Relaxed surfaces of Ga4C3 (R-3m)

Miller indices refer to the conventional cell with roughly a = 3.4 Å, c = 26.2 Å. A slab's termination, or an adsorbate's site, needn't be the most stable one. Unless it was free, the lattice is the bulk crystal's, which may come from another functional.

A (0001) slab (6 C and 8 Ga atoms), relaxed in r2SCAN:
14
Lattice="3.3713 0 0 -1.6857 2.9197 0 0 0 29.3657" pbc="T T F"
Ga 0 0 7.041
C 1.686 0.973 7.274
Ga 1.686 0.973 9.277
C 0 0 10.304
Ga 0 1.946 11.323
C 0 1.946 13.302
Ga 0 0 13.63
Ga 0 1.946 15.736
C 0 0 16.063
Ga 0 0 18.043
C 0 1.946 19.062
Ga 1.686 0.973 20.089
C 1.686 0.973 22.092
Ga 0 1.946 22.324
